Relaxed surfaces of Ti2NbBi (P42/mmc)

Miller indices refer to the conventional cell with roughly a = 5.2 Å, c = 5.2 Å. A slab's termination, or an adsorbate's site, needn't be the most stable one. Unless it was free, the lattice is the bulk crystal's, which may come from another functional.

A (001) slab (12 Bi, 12 Nb and 24 Ti atoms), relaxed in LDA with the first 16 atoms held:
48
Lattice="7.3845 0 0 0 7.3845 0 0 0 29.1062" pbc="T T F"
Ti 2.775 0.917 12.6
Bi 5.538 1.846 12.6
Ti 0.917 2.775 12.6
Ti 6.468 4.609 12.6
Bi 1.846 5.538 12.6
Ti 4.609 6.468 12.6
Nb 0 0 13.902
Nb 3.692 3.692 13.902
Ti 4.609 0.917 15.204
Bi 1.846 1.846 15.204
Ti 6.468 2.775 15.204
Ti 0.917 4.609 15.204
Bi 5.538 5.538 15.204
Ti 2.775 6.468 15.204
Nb 0 0 16.507
Nb 3.692 3.692 16.507
Bi 5.538 1.846 7.173
Bi 1.846 5.538 7.181
Ti 2.773 0.92 7.657
Ti 0.919 2.772 7.657
Ti 6.465 4.612 7.657
Ti 4.612 6.465 7.657
Nb 7.383 0.002 8.535
Nb 3.694 3.691 8.535
Ti 4.616 0.923 9.93
Ti 6.461 2.769 9.93
Ti 0.924 4.616 9.936
Ti 2.768 6.46 9.936
Bi 1.846 1.846 10.095
Bi 5.538 5.538 10.095
Nb 0 0 11.265
Nb 3.692 3.692 11.265
Bi 5.538 1.846 17.688
Bi 1.846 5.538 17.736
Ti 2.742 0.937 17.841
Ti 0.95 2.755 17.841
Ti 6.447 4.643 17.841
Ti 4.629 6.434 17.841
Nb 7.381 0.003 19.228
Nb 3.696 3.689 19.228
Ti 4.507 0.815 20.072
Ti 6.569 2.877 20.072
Ti 1.045 4.737 20.314
Ti 2.647 6.339 20.314
Bi 1.846 1.846 20.757
Bi 5.538 5.538 20.757
Nb 6.55 0.835 21.573
Nb 4.527 2.858 21.573

A (001) slab (12 Bi, 12 Nb and 24 Ti atoms), relaxed in LDA:
48
Lattice="7.3845 0 0 0 7.3845 0 0 0 30.4086" pbc="T T F"
Nb 0 0 7.636
Bi 1.982 1.982 8.374
Bi 5.402 5.402 8.374
Ti 4.712 0.864 8.893
Ti 6.52 2.673 8.893
Ti 0.864 4.712 8.893
Ti 2.673 6.52 8.893
Nb 0 0 9.925
Nb 3.692 3.692 9.887
Ti 2.788 0.929 11.222
Ti 0.929 2.788 11.222
Ti 6.456 4.597 11.222
Ti 4.597 6.456 11.222
Bi 5.519 1.866 11.392
Bi 1.866 5.519 11.392
Nb 0 0 12.606
Nb 3.692 3.692 12.584
Bi 1.85 1.85 13.849
Bi 5.534 5.534 13.849
Ti 4.614 0.915 13.934
Ti 6.47 2.771 13.934
Ti 0.915 4.614 13.934
Ti 2.771 6.47 13.934
Nb 0 0 15.191
Nb 3.692 3.692 15.218
Ti 2.778 0.921 16.475
Ti 0.921 2.778 16.475
Ti 6.463 4.607 16.475
Ti 4.607 6.463 16.475
Bi 5.542 1.842 16.559
Bi 1.842 5.542 16.559
Nb 0 0 17.825
Nb 3.692 3.692 17.803
Bi 1.827 1.827 19.017
Bi 5.558 5.558 19.017
Ti 4.621 0.905 19.187
Ti 6.48 2.764 19.187
Ti 0.905 4.621 19.187
Ti 2.764 6.48 19.187
Nb 0 0 20.522
Nb 3.692 3.692 20.483
Ti 2.828 1.019 21.516
Ti 1.019 2.828 21.516
Ti 6.365 4.556 21.516
Ti 4.556 6.365 21.516
Bi 5.674 1.71 22.034
Bi 1.71 5.674 22.034
Nb 3.692 3.692 22.773

A (100) slab (12 Bi, 12 Nb and 24 Ti atoms), relaxed in LDA with the first 18 atoms held:
48
Lattice="7.376 0 0 -0.0171 7.3759 0 0 0 30.4449" pbc="T T F"
Ti 3.688 0 12.612
Ti -0.009 3.688 12.612
Nb 0.92 0.922 13.926
Bi 5.528 1.844 13.926
Nb 2.76 2.766 13.926
Nb 4.599 4.61 13.926
Bi 1.831 5.532 13.926
Nb 6.439 6.454 13.926
Ti 3.688 0 15.24
Ti -0.009 3.688 15.24
Ti 6.446 0.928 16.537
Bi 1.84 1.844 16.537
Ti 4.61 2.76 16.537
Ti 2.749 4.616 16.537
Bi 5.519 5.532 16.537
Ti 0.913 6.448 16.537
Ti 3.688 0 17.833
Ti -0.009 3.688 17.833
Ti 3.688 0 7.73
Bi 5.652 1.968 8.372
Bi 1.707 5.407 8.372
Nb 1.027 0.876 8.877
Nb 2.805 2.659 8.877
Nb 4.554 4.717 8.877
Nb 6.332 6.499 8.877
Ti -0.009 3.688 9.882
Ti 3.688 0 10.062
Ti 6.453 0.917 11.217
Ti 4.599 2.767 11.217
Ti 2.76 4.609 11.217
Ti 0.906 6.459 11.217
Bi 1.806 1.878 11.394
Bi 5.553 5.498 11.394
Bi 5.507 1.824 19.03
Bi 1.851 5.552 19.03
Nb 0.909 0.904 19.219
Nb 2.777 2.777 19.219
Nb 4.582 4.599 19.219
Nb 6.45 6.472 19.219
Ti -0.009 3.688 20.44
Ti 3.688 0 20.563
Ti 6.482 1.007 21.524
Ti 4.688 2.796 21.524
Ti 2.671 4.58 21.524
Ti 0.877 6.369 21.524
Bi 1.945 1.739 22.032
Bi 5.414 5.637 22.032
Ti -0.009 3.688 22.733

A (211) slab (10 Bi, 10 Nb and 20 Ti atoms), relaxed in LDA:
40
Lattice="7.376 0 0 0.0171 9.0371 0 0 0 24.369" pbc="T T F"
Ti 6.558 0.898 7.677
Nb 4.474 5.527 7.685
Bi 1.743 4.412 7.78
Bi 1.929 8.846 7.759
Ti 3.857 2.02 8.01
Ti 7.114 6.573 7.996
Nb 6.191 3.791 8.501
Ti 4.78 8.241 8.628
Nb 0.864 2.166 9.443
Ti 2.799 6.668 9.547
Ti 3.691 3.764 9.942
Ti 7.374 8.239 9.942
Bi 5.543 1.503 10.211
Bi 5.531 5.99 10.243
Nb 2.745 0.788 10.486
Ti 0.907 5.259 10.528
Ti 6.499 3.74 11.632
Nb 4.539 8.268 11.61
Ti 0.097 0.767 12.162
Bi 1.84 3.021 12.185
Ti 3.583 5.274 12.207
Bi 1.848 7.539 12.185
Ti 4.556 2.301 12.737
Nb 6.533 6.811 12.759
Ti 2.772 0.783 13.842
Nb 0.935 5.253 13.883
Bi 5.524 0.051 14.126
Bi 5.513 4.539 14.158
Ti 7.365 2.277 14.427
Ti 3.699 6.839 14.427
Ti 0.898 8.41 14.822
Nb 2.816 3.875 14.926
Ti 6.293 6.838 15.741
Nb 4.865 2.25 15.868
Ti 7.198 4.021 16.359
Ti 3.959 8.505 16.373
Bi 1.936 1.629 16.59
Bi 1.767 6.232 16.61
Nb 6.581 0.514 16.684
Ti 4.497 5.143 16.692

A (112) slab (10 Bi, 10 Nb and 20 Ti atoms), relaxed in LDA:
40
Lattice="7.3845 0 0 0 9.0371 0 0 0 24.365" pbc="T T F"
Ti 2.893 0.979 7.705
Bi 5.423 4.335 7.728
Ti 0.799 5.498 7.705
Bi 5.654 8.854 7.728
Nb 0.23 2.036 8.009
Nb 3.462 6.554 8.009
Ti 2.607 3.74 8.63
Ti 1.085 8.259 8.63
Ti 4.608 2.149 9.526
Ti 6.469 6.667 9.526
Nb 0.003 3.703 9.906
Nb 3.69 8.222 9.906
Bi 1.871 1.468 10.239
Bi 1.821 5.987 10.239
Ti 6.51 0.716 10.445
Ti 4.566 5.234 10.445
Ti 2.825 3.728 11.644
Ti 0.867 8.247 11.644
Nb 3.823 0.737 12.183
Bi 5.538 2.996 12.183
Nb 7.254 5.255 12.183
Bi 5.538 7.515 12.183
Ti 0.867 2.264 12.721
Ti 2.825 6.783 12.721
Ti 6.51 0.758 13.92
Ti 4.566 5.277 13.92
Bi 1.871 0.005 14.126
Bi 1.821 4.524 14.126
Nb 3.69 2.289 14.459
Nb 0.003 6.808 14.459
Ti 6.469 3.844 14.839
Ti 4.608 8.362 14.839
Ti 1.085 2.252 15.735
Ti 2.607 6.771 15.735
Nb 3.462 3.957 16.356
Nb 0.23 8.475 16.356
Bi 5.654 1.657 16.637
Bi 5.423 6.175 16.637
Ti 2.893 0.494 16.66
Ti 0.799 5.013 16.66

A (101) slab (6 Bi, 6 Nb and 12 Ti atoms), relaxed in LDA with the first 8 atoms held:
24
Lattice="5.2216 0 0 0 7.376 0 0 0 24.9281" pbc="T T F"
Bi 2.611 3.679 11.078
Bi 0 7.367 11.078
Nb 0 4.599 12
Ti 2.611 6.449 11.994
Ti 1.314 1.831 12.922
Ti 3.907 1.831 12.922
Nb 0 6.439 13.844
Ti 2.611 4.589 13.85
Bi 0 3.731 7.339
Bi 2.611 0.068 7.41
Nb 0 0.847 8.329
Ti 2.611 2.931 8.275
Ti 1.301 5.544 9.233
Ti 3.92 5.544 9.233
Ti 2.611 0.968 10.149
Nb 0 2.691 10.072
Bi 2.611 0.026 14.722
Bi 0 3.618 14.687
Ti 2.611 2.798 15.916
Nb 0 0.944 16.006
Ti 1.293 5.464 16.47
Ti 3.929 5.464 16.47
Ti 2.611 0.632 17.416
Nb 0 3.014 17.412

A (110) slab (6 Bi, 6 Nb and 12 Ti atoms), relaxed in LDA with the first 8 atoms held:
24
Lattice="5.2095 0 0 0 7.3845 0 0 0 24.9275" pbc="T T F"
Bi 0 1.846 11.082
Bi 2.605 5.538 11.082
Ti 2.605 2.775 12.011
Ti 0 4.609 12.011
Nb 1.302 0 12.928
Nb 3.907 0 12.928
Ti 0 2.775 13.845
Ti 2.605 4.609 13.845
Bi 2.605 1.721 7.416
Bi 0 5.664 7.416
Ti 0 1.078 8.356
Ti 2.605 6.306 8.356
Nb 1.302 3.692 9.189
Nb 3.907 3.692 9.189
Ti 2.605 0.849 10.173
Ti 0 6.536 10.173
Bi 2.605 1.834 14.726
Bi 0 5.55 14.726
Ti 0 0.93 15.914
Ti 2.605 6.455 15.914
Nb 1.302 3.692 16.561
Nb 3.907 3.692 16.561
Ti 2.605 1.184 17.419
Ti 0 6.2 17.419

A (210) slab (20 Bi, 20 Nb and 40 Ti atoms), relaxed in LDA:
80
Lattice="5.2095 0 0 0 23.3518 0 0 0 26.4559" pbc="T T F"
Bi 0 20.878 7.314
Bi 2.605 0.979 8.213
Bi 2.605 12.599 8.171
Ti 0 2.269 8.379
Ti 0 13.831 8.416
Ti 2.605 21.26 8.52
Ti 2.605 3.955 8.711
Nb 1.407 7.055 8.736
Nb 3.802 7.055 8.736
Ti 2.605 9.597 8.661
Ti 2.605 15.531 8.701
Nb 1.392 18.642 8.68
Nb 3.818 18.642 8.68
Ti 0 23.26 9.088
Ti 0 11.546 9.152
Bi 0 16.315 9.75
Bi 0 4.709 9.773
Ti 0 9.276 10.191
Ti 0 20.999 10.226
Nb 1.364 2.28 10.736
Nb 3.845 2.28 10.736
Nb 1.372 13.897 10.749
Nb 3.837 13.897 10.749
Ti 2.605 11.038 10.803
Ti 2.605 22.706 10.775
Ti 2.605 5.291 10.893
Ti 2.605 16.93 10.869
Bi 2.605 19.822 10.97
Bi 2.605 8.162 11.073
Ti 0 18.603 11.508
Ti 0 6.957 11.576
Bi 0 0.005 11.997
Bi 0 11.637 12.049
Ti 0 4.647 12.685
Ti 0 16.325 12.675
Ti 2.605 0.607 13.128
Bi 2.605 3.503 13.228
Ti 2.605 12.273 13.187
Bi 2.605 15.179 13.228
Nb 1.293 21.026 13.172
Nb 3.917 21.026 13.172
Ti 2.605 6.398 13.328
Nb 1.293 9.331 13.284
Nb 3.917 9.331 13.284
Ti 2.605 18.084 13.269
Ti 0 2.359 13.771
Ti 0 14.032 13.781
Bi 0 18.72 14.407
Bi 0 7 14.459
Ti 0 0.049 14.88
Ti 0 11.754 14.948
Bi 2.605 22.196 15.383
Bi 2.605 10.536 15.486
Ti 2.605 1.715 15.563
Ti 2.605 13.427 15.586
Nb 1.364 4.726 15.719
Nb 3.845 4.726 15.719
Ti 2.605 7.651 15.68
Nb 1.372 16.461 15.707
Nb 3.837 16.461 15.707
Ti 2.605 19.319 15.653
Ti 0 9.359 16.23
Ti 0 21.082 16.265
Bi 0 2.297 16.683
Bi 0 14.042 16.706
Ti 0 18.812 17.304
Ti 0 7.097 17.368
Ti 2.605 3.051 17.745
Nb 1.407 23.302 17.72
Nb 3.802 23.302 17.72
Nb 1.392 11.716 17.776
Nb 3.818 11.716 17.776
Ti 2.605 14.826 17.755
Ti 2.605 20.761 17.795
Ti 2.605 9.097 17.936
Ti 0 16.526 18.04
Ti 0 4.737 18.077
Bi 2.605 6.026 18.243
Bi 2.605 17.759 18.285
Bi 0 9.48 19.142

A (102) slab (20 Bi, 20 Nb and 40 Ti atoms), relaxed in LDA:
80
Lattice="5.2216 0 0 0 23.341 0 0 0 26.4343" pbc="T T F"
Bi 2.611 23.135 7.316
Bi 0 14.943 8.149
Bi 0 3.343 8.198
Ti 2.611 4.66 8.344
Ti 2.611 16.208 8.373
Nb 0 0.263 8.547
Nb 0 11.959 8.707
Nb 0 6.239 8.774
Nb 0 17.807 8.768
Ti 1.25 21.021 8.785
Ti 3.972 21.021 8.785
Ti 1.218 9.436 8.861
Ti 4.004 9.436 8.861
Ti 2.611 2.21 9.045
Ti 2.611 13.86 9.144
Bi 2.611 18.652 9.718
Bi 2.611 7.051 9.754
Ti 2.611 11.583 10.232
Ti 2.611 23.262 10.246
Nb 0 1.682 10.714
Ti 1.283 4.642 10.719
Ti 3.939 4.642 10.719
Ti 1.281 16.264 10.735
Ti 3.941 16.264 10.735
Nb 0 13.371 10.772
Nb 0 19.25 10.844
Nb 0 7.618 10.877
Bi 0 22.156 11.011
Bi 0 10.508 11.131
Ti 2.611 20.939 11.532
Ti 2.611 9.296 11.591
Bi 2.611 2.317 11.96
Bi 2.611 13.952 12.032
Ti 2.611 6.974 12.687
Ti 2.611 18.644 12.667
Nb 0 2.933 13.049
Nb 0 14.611 13.141
Ti 1.335 0.001 13.156
Ti 3.887 0.001 13.156
Bi 0 5.824 13.217
Bi 0 17.495 13.217
Ti 1.335 11.648 13.278
Ti 3.887 11.648 13.278
Nb 0 20.379 13.293
Nb 0 8.716 13.385
Ti 2.611 4.675 13.747
Ti 2.611 16.346 13.768
Bi 2.611 21.038 14.403
Bi 2.611 9.332 14.474
Ti 2.611 2.353 14.844
Ti 2.611 14.051 14.902
Bi 0 1.141 15.304
Bi 0 12.834 15.423
Nb 0 4.031 15.557
Nb 0 15.74 15.591
Ti 1.283 7.007 15.715
Ti 3.939 7.007 15.715
Nb 0 9.967 15.72
Ti 1.281 18.726 15.699
Ti 3.941 18.726 15.699
Nb 0 21.618 15.662
Ti 2.611 0.066 16.202
Ti 2.611 11.728 16.188
Bi 2.611 4.598 16.68
Bi 2.611 16.338 16.716
Ti 2.611 21.13 17.29
Ti 2.611 9.439 17.389
Ti 1.218 2.213 17.573
Ti 4.004 2.213 17.573
Ti 1.25 13.969 17.65
Ti 3.972 13.969 17.65
Nb 0 5.41 17.66
Nb 0 17.183 17.666
Nb 0 23.031 17.727
Nb 0 11.386 17.887
Ti 2.611 6.989 18.09
Ti 2.611 18.782 18.061
Bi 0 8.306 18.237
Bi 0 20.047 18.286
Bi 2.611 11.855 19.119

A (111) slab (16 Bi, 16 Nb and 32 Ti atoms), relaxed in LDA:
64
Lattice="7.3845 0 0 0 12.7706 0 0 0 26.8396" pbc="T T F"
Ti 6.569 8.334 7.729
Nb 3.973 9.367 7.707
Ti 6.213 11.087 7.716
Bi 1.936 7.244 8.003
Bi 5.58 1.14 8.131
Ti 0.915 10.076 8.936
Nb 3.735 11.566 8.937
Ti 1.054 0.365 8.986
Ti 4.568 4.004 9.031
Nb 7.151 5.219 9.001
Ti 4.747 6.993 9.065
Bi 1.759 3.129 9.396
Bi 5.592 9.61 10
Nb 0.024 7.352 10.304
Ti 2.808 8.972 10.335
Nb 3.595 1.002 10.354
Ti 6.355 2.755 10.42
Ti 2.791 5.739 10.404
Ti 6.533 12.303 10.416
Bi 1.857 11.608 11.21
Bi 5.525 5.373 11.32
Nb 3.636 3.196 11.726
Ti 0.869 1.542 11.761
Ti 0.876 4.678 11.776
Ti 4.573 7.961 12.045
Ti 4.595 11.298 11.986
Nb 0.112 9.529 12.061
Bi 1.844 7.33 12.637
Bi 5.485 1.153 12.719
Ti 2.76 0.491 13.365
Ti 6.485 6.977 13.448
Ti 2.793 10.015 13.391
Nb 7.314 11.792 13.378
Ti 6.452 3.729 13.474
Nb 3.621 5.199 13.462
Bi 1.793 3.068 14.12
Bi 5.537 9.662 14.202
Nb 3.804 7.462 14.779
Ti 0.88 9.03 14.795
Ti 0.903 5.693 14.854
Nb 7.328 1.025 15.114
Ti 4.562 2.679 15.079
Ti 4.568 12.313 15.064
Bi 1.833 11.618 15.52
Bi 5.55 5.383 15.63
Ti 2.663 1.465 16.419
Ti 2.84 4.688 16.424
Ti 6.483 11.253 16.435
Nb 7.288 3.218 16.485
Ti 6.5 8.019 16.505
Nb 3.716 9.64 16.536
Bi 1.899 7.382 16.84
Bi 5.451 1.091 17.444
Ti 0.876 0.217 17.808
Ti 1.054 9.998 17.775
Nb 3.458 11.772 17.839
Ti 4.746 3.856 17.854
Nb 0.043 5.425 17.903
Ti 4.607 6.916 17.904
Bi 1.888 3.081 18.709
Bi 5.628 9.748 18.837
Ti 2.521 5.904 19.123
Nb 0.28 7.624 19.132
Ti 2.877 8.657 19.11

A (201) slab (20 Bi, 20 Nb and 40 Ti atoms), relaxed in LDA:
80
Lattice="5.2216 0 0 0 23.3086 0 0 0 26.4505" pbc="T T F"
Bi 0 1.388 7.303
Bi 2.611 9.492 8.167
Bi 2.611 21.105 8.186
Nb 0 8.229 8.361
Nb 0 19.811 8.366
Ti 2.611 0.856 8.507
Ti 2.611 12.444 8.643
Ti 2.611 18.239 8.727
Ti 1.375 3.456 8.807
Ti 3.847 3.456 8.807
Ti 2.611 6.636 8.763
Ti 1.392 14.946 8.762
Ti 3.829 14.946 8.762
Nb 0 22.208 9.032
Nb 0 10.517 9.151
Bi 0 5.795 9.743
Bi 0 17.318 9.656
Nb 0 12.936 10.051
Nb 0 1.137 10.258
Ti 1.338 8.246 10.733
Ti 3.883 8.246 10.733
Ti 1.342 19.783 10.677
Ti 3.879 19.783 10.677
Ti 2.611 22.677 10.742
Ti 2.611 11.022 10.761
Ti 2.611 5.207 10.901
Ti 2.611 16.835 10.902
Bi 2.611 2.255 11.018
Bi 2.611 13.916 11.061
Nb 0 3.496 11.498
Nb 0 15.149 11.603
Bi 0 10.589 12.031
Bi 0 22.059 11.953
Nb 0 17.473 12.632
Nb 0 5.776 12.708
Ti 2.611 21.542 13.15
Ti 1.278 1.056 13.157
Ti 3.943 1.056 13.157
Bi 2.611 6.975 13.225
Ti 2.611 9.887 13.164
Bi 2.611 18.63 13.225
Ti 2.611 4.063 13.286
Ti 1.278 12.895 13.294
Ti 3.943 12.895 13.294
Ti 2.611 15.717 13.301
Nb 0 8.175 13.743
Nb 0 19.786 13.818
Bi 0 3.362 14.419
Bi 0 15.2 14.498
Nb 0 22.11 14.847
Nb 0 10.455 14.952
Bi 2.611 0.034 15.389
Bi 2.611 11.696 15.433
Ti 2.611 8.743 15.55
Ti 2.611 20.424 15.549
Ti 2.611 2.929 15.689
Ti 1.338 5.704 15.717
Ti 3.883 5.704 15.717
Ti 2.611 14.582 15.709
Ti 1.342 17.476 15.773
Ti 3.879 17.476 15.773
Nb 0 12.814 16.192
Nb 0 1.015 16.4
Bi 0 8.156 16.708
Bi 0 19.941 16.794
Nb 0 3.433 17.299
Nb 0 15.051 17.419
Ti 1.375 10.495 17.644
Ti 3.847 10.495 17.644
Ti 2.611 7.315 17.687
Ti 2.611 19.02 17.724
Ti 1.392 22.313 17.688
Ti 3.829 22.313 17.688
Ti 2.611 1.507 17.807
Ti 2.611 13.094 17.943
Nb 0 5.722 18.09
Nb 0 17.448 18.085
Bi 2.611 4.458 18.283
Bi 2.611 16.154 18.264
Bi 0 12.563 19.148

A (212) slab (24 Bi, 24 Nb and 48 Ti atoms), relaxed in LDA:
96
Lattice="11.6759 0 0 4.6704 13.9931 0 0 0 25.2125" pbc="T T F"
Bi 11.621 7.878 7.423
Nb 2.408 6.325 7.666
Nb 4.642 13.382 7.702
Ti 2.246 0.897 8.127
Ti 4.616 7.907 8.087
Bi 8 5.052 8.162
Bi 10.317 12.082 8.151
Ti 7.121 12.186 8.346
Ti 10.881 5.023 8.446
Ti 4.884 5.174 8.363
Ti 13.221 11.829 8.435
Ti 11.649 1.877 8.912
Ti 14.003 8.902 8.872
Bi 4.706 2.34 8.951
Bi 6.983 9.37 8.967
Nb 4.505 11.272 9.046
Nb 2.242 4.264 9.113
Nb 9.329 7.668 9.142
Nb 7.144 0.673 9.186
Ti 11.626 9.779 9.647
Ti 9.287 2.764 9.699
Ti 14.511 13.636 9.926
Ti 6.308 6.615 9.975
Ti 12.254 6.607 9.978
Ti 8.602 13.605 9.968
Bi 3.437 6.657 10.261
Bi 5.716 13.614 10.289
Ti 9.278 10.482 10.429
Ti 7.011 3.443 10.458
Nb 2.322 2.166 10.708
Nb 9.349 5.722 10.727
Nb 11.669 12.734 10.71
Nb 4.665 9.197 10.777
Bi 11.663 3.923 10.969
Bi 13.986 10.921 10.98
Ti 4.693 4.269 11.193
Ti 7 11.252 11.238
Ti 5.291 1.191 11.604
Ti 7.582 8.203 11.633
Ti 10.981 1.246 11.776
Bi 10.454 8.173 11.763
Ti 13.311 8.223 11.776
Bi 8.136 1.157 11.858
Ti 2.321 5.011 12.165
Ti 4.645 11.971 12.207
Nb 9.252 3.696 12.522
Nb 11.564 10.683 12.539
Bi 7.008 5.448 12.613
Bi 9.338 12.46 12.6
Nb 2.424 0.219 12.69
Nb 4.782 7.225 12.673
Ti 11.701 5.938 13.006
Ti 14.026 12.897 13.048
Ti 12.371 2.669 13.437
Bi 3.54 2.758 13.354
Bi 5.892 9.735 13.45
Ti 14.711 9.685 13.436
Ti 6.385 2.724 13.608
Ti 8.765 9.705 13.579
Ti 9.347 6.656 13.974
Ti 11.653 13.639 14.019
Bi 2.36 6.987 14.233
Bi 4.683 13.985 14.243
Nb 11.681 8.711 14.435
Nb 9.354 1.749 14.505
Nb 4.677 5.174 14.503
Nb 6.997 12.186 14.485
Ti 4.665 0.472 14.754
Ti 7.069 7.426 14.784
Bi 10.63 4.294 14.923
Bi 12.909 11.251 14.951
Ti 7.744 4.303 15.244
Ti 4.093 11.301 15.235
Ti 10.038 11.293 15.238
Ti 1.836 4.272 15.287
Ti 2.389 1.151 15.514
Ti 4.721 8.129 15.565
Nb 4.532 3.242 16.027
Nb 7.017 10.24 16.071
Nb 14.105 13.644 16.099
Nb 11.841 6.636 16.166
Bi 9.363 8.538 16.246
Bi 6.97 1.575 16.262
Ti 11.703 2.038 16.301
Ti 14.019 9.006 16.34
Ti 3.126 6.08 16.778
Ti 11.462 12.734 16.849
Ti 5.465 12.885 16.766
Ti 9.225 5.722 16.867
Ti 9.43 3.018 17.086
Bi 6.029 5.826 17.062
Ti 11.731 10.001 17.125
Bi 8.346 12.856 17.05
Nb 11.705 4.527 17.51
Nb 13.938 11.583 17.546
Bi 4.725 10.03 17.789

A (221) slab (24 Bi, 24 Nb and 48 Ti atoms), relaxed in LDA:
96
Lattice="11.6543 0 0 -4.679 14.0082 0 0 0 25.2206" pbc="T T F"
Bi 1.194 2.281 7.401
Ti 10.405 0.798 7.693
Ti 8.2 7.917 7.742
Nb 8.202 2.458 8.093
Nb 5.888 9.454 8.106
Bi 2.424 6.765 8.173
Bi 0.048 13.755 8.198
Ti -0.439 6.434 8.447
Ti 5.683 6.747 8.357
Ti -2.825 13.548 8.439
Ti 3.233 13.727 8.396
Nb 10.43 3.436 8.788
Nb 8.089 10.466 8.849
Bi 5.811 3.888 8.929
Bi 3.448 10.855 8.935
Ti 3.425 2.297 9.172
Ti 8.214 5.768 9.188
Ti 0.987 9.293 9.184
Ti 5.828 12.732 9.235
Nb 1.148 4.355 9.52
Nb -1.186 11.329 9.573
Ti -1.663 8.17 9.942
Ti 0.637 1.111 10.017
Ti 6.519 1.172 10.001
Ti 4.218 8.16 9.983
Bi 9.4 1.187 10.277
Bi 7.091 8.185 10.297
Nb 3.497 5.038 10.383
Nb 1.111 12.014 10.385
Ti 1.104 7.305 10.748
Ti 3.441 0.283 10.794
Ti 8.115 3.655 10.804
Ti 5.796 10.654 10.788
Bi -1.169 5.432 10.96
Bi -3.509 12.444 10.974
Nb 5.806 5.785 11.215
Nb 3.441 12.788 11.204
Ti 5.24 2.738 11.636
Ti 2.889 9.729 11.629
Ti -0.501 2.778 11.749
Bi 2.355 2.773 11.766
Ti -2.829 9.796 11.756
Bi 0.022 9.759 11.812
Nb 5.796 13.514 12.237
Nb 8.148 6.492 12.251
Ti 1.229 5.257 12.5
Ti -1.111 12.249 12.501
Bi 3.476 7.003 12.602
Bi 1.138 14.002 12.619
Ti 8.064 1.74 12.721
Ti 5.725 8.756 12.72
Nb 1.145 0.505 12.97
Nb -1.182 7.491 12.983
Bi 4.592 11.246 13.409
Bi 6.939 4.224 13.455
Ti 9.794 4.219 13.472
Ti 7.443 11.209 13.464
Ti 4.053 4.259 13.584
Ti 1.725 11.276 13.591
Nb 3.487 1.212 14.005
Nb 1.173 8.217 14.017
Bi 8.123 8.561 14.247
Bi 10.462 1.564 14.261
Ti 1.178 3.342 14.416
Ti 5.852 6.714 14.426
Ti -1.182 10.351 14.433
Ti 3.51 13.7 14.472
Nb 5.796 1.958 14.838
Nb 3.503 8.991 14.835
Bi -0.107 5.81 14.943
Bi -2.477 12.82 14.924
Ti 2.774 5.825 15.22
Ti 8.656 5.885 15.204
Ti 0.396 12.845 15.238
Ti 6.277 12.835 15.279
Nb 5.8 9.676 15.648
Nb 8.145 2.642 15.701
Ti 1.079 1.229 16.033
Ti 5.868 4.7 16.049
Ti -1.214 8.273 15.986
Ti 3.627 11.712 16.037
Bi 3.482 3.109 16.292
Bi 1.166 10.15 16.286
Nb -1.137 3.561 16.432
Nb -3.475 10.539 16.371
Ti 9.732 0.562 16.774
Ti 1.381 7.278 16.825
Ti 7.44 7.458 16.782
Ti 3.61 0.249 16.864
Bi 6.869 0.232 17.048
Bi 4.566 7.25 17.023
Nb 1.091 4.538 17.128
Nb -1.274 11.551 17.114
Ti -1.112 6.199 17.527
Ti -3.586 13.089 17.478
Bi 8.099 4.716 17.819
